Relaxed point defects in GaNLa (P4/nmm)

Each is one defect in a periodic cell, named by the atoms that it adds and removes. Nearby atoms may have rearranged, and its site needn't be the most stable one. Unless it was free, the lattice is the bulk crystal's, which may come from another functional.

One Ga vacancy (Ga15La16N16), relaxed in LDA:
47
Lattice="0 7.4668 -7.4179 7.4668 0 -7.4179 0 -7.4668 -7.4179" pbc="T T T"
Ga 6.432 -1.035 -17.989
Ga 6.432 2.901 -17.989
N 6.525 -4.659 -16.064
N 2.808 -0.942 -16.064
La 4.678 0.933 -16.052
La 4.667 -2.8 -15.978
N 6.518 -0.948 -16.043
N 6.518 2.815 -16.043
N 0.933 0.933 -13.918
La 6.613 -4.746 -13.599
La 2.721 -0.854 -13.599
La 6.53 -0.937 -13.608
N 4.64 0.933 -13.588
La 2.721 2.721 -13.599
La 6.53 2.804 -13.608
La 6.613 6.613 -13.599
N 4.667 -2.8 -13.539
N 4.667 4.667 -13.539
Ga 4.702 -6.533 -11.636
Ga 0.933 -2.765 -11.636
Ga 4.667 -2.8 -11.61
Ga 4.631 0.933 -11.636
Ga 4.667 4.667 -11.61
Ga 2.843 -4.624 -10.596
Ga 2.901 -1.035 -10.571
Ga 6.49 -0.976 -10.596
Ga 6.49 2.843 -10.596
Ga 2.901 2.901 -10.571
Ga 2.843 6.49 -10.596
La 0.933 -6.533 -8.798
La 0.933 0.933 -8.757
N 2.808 -4.659 -8.646
La 0.933 -2.789 -8.634
La 4.667 -2.8 -8.56
N 2.815 -0.948 -8.625
N 6.525 -0.942 -8.646
La 4.655 0.933 -8.634
N 2.815 2.815 -8.625
La 0.933 4.655 -8.634
N 0.933 0.933 -6.343
N 0.933 -2.827 -6.17
La 2.804 -0.937 -6.19
N 4.694 0.933 -6.17
La 2.804 2.804 -6.19
N 0.933 4.694 -6.17
Ga 0.933 0.933 -4.36
Ga 0.933 -2.835 -4.218
